Relaxed surfaces of Y3O4 (R-3m)

Miller indices refer to the conventional cell with roughly a = 3.6 Å, c = 25.4 Å. A slab's termination, or an adsorbate's site, needn't be the most stable one. Unless it was free, the lattice is the bulk crystal's, which may come from another functional.

A (0001) slab with Y2O2 beyond the crystal's formula (6 O and 5 Y atoms), relaxed in r2SCAN:
11
Lattice="3.5755 0 0 -1.7878 3.0965 0 0 0 27.0626" pbc="T T F"
Y 0 0 7.682
O 1.788 1.032 8.233
O 0 0 10.002
Y 1.788 1.032 10.716
O 0 2.064 12.164
Y 0 0 13.531
O 1.788 1.032 14.899
Y 0 2.064 16.346
O 0 0 17.061
O 0 2.064 18.829
Y 0 0 19.381

A (0001) slab with Y2O2 beyond the crystal's formula (10 O and 8 Y atoms), relaxed in r2SCAN:
18
Lattice="3.5755 0 0 0 6.193 0 0 0 26.6946" pbc="T T F"
O 0 0.029 8.155
Y 1.788 1.046 8.867
Y 0 4.237 8.907
O 1.788 5.205 10.337
O 0 2.001 10.37
Y 1.788 3.077 11.798
Y 0 0.025 11.872
O 0 4.128 12.439
O 1.788 1.032 12.526
O 1.788 3.097 14.169
O 0 0 14.256
Y 0 4.104 14.822
Y 1.788 1.052 14.896
O 0 2.128 16.325
O 1.788 5.116 16.358
Y 1.788 3.083 17.827
Y 0 6.085 17.788
O 0 4.099 18.54

A (0001) slab with Y3O2 beyond the crystal's formula (14 O and 12 Y atoms), relaxed in r2SCAN:
26
Lattice="3.5755 0 0 0 6.193 0 0 0 31.0262" pbc="T T F"
O 0 6.075 7.539
O 1.788 2.937 7.597
Y 0 4.005 8.105
Y 1.788 0.895 8.278
O 0 1.795 9.833
Y 1.788 3.14 11.055
Y 0 6.139 11.193
O 1.788 1.227 12.499
O 0 4.011 12.493
Y 0 2.084 13.981
Y 1.788 5.122 13.998
O 0 6.19 14.557
O 1.788 3.092 14.708
O 1.788 5.165 16.319
O 0 2.067 16.469
Y 1.788 3.135 17.028
Y 0 6.174 17.045
O 1.788 0.837 18.527
O 0 4.246 18.533
Y 0 2.118 19.833
Y 1.788 5.118 19.971
O 0 0.269 21.193
Y 1.788 1.17 22.748
Y 0 4.253 22.921
O 1.788 5.32 23.429
O 0 2.183 23.487

A (0001) slab (8 O and 6 Y atoms), relaxed in r2SCAN:
14
Lattice="3.5755 0 0 -1.7878 3.0965 0 0 0 31.0262" pbc="T T F"
O 0 0 7.627
Y 1.788 1.032 8.319
O 0 2.064 9.827
Y 0 0 11.153
O 1.788 1.032 12.49
Y 0 2.064 13.995
O 0 0 14.653
O 0 2.064 16.373
Y 0 0 17.031
O 1.788 1.032 18.536
Y 0 2.064 19.873
O 0 0 21.199
Y 1.788 1.032 22.708
O 0 2.064 23.4
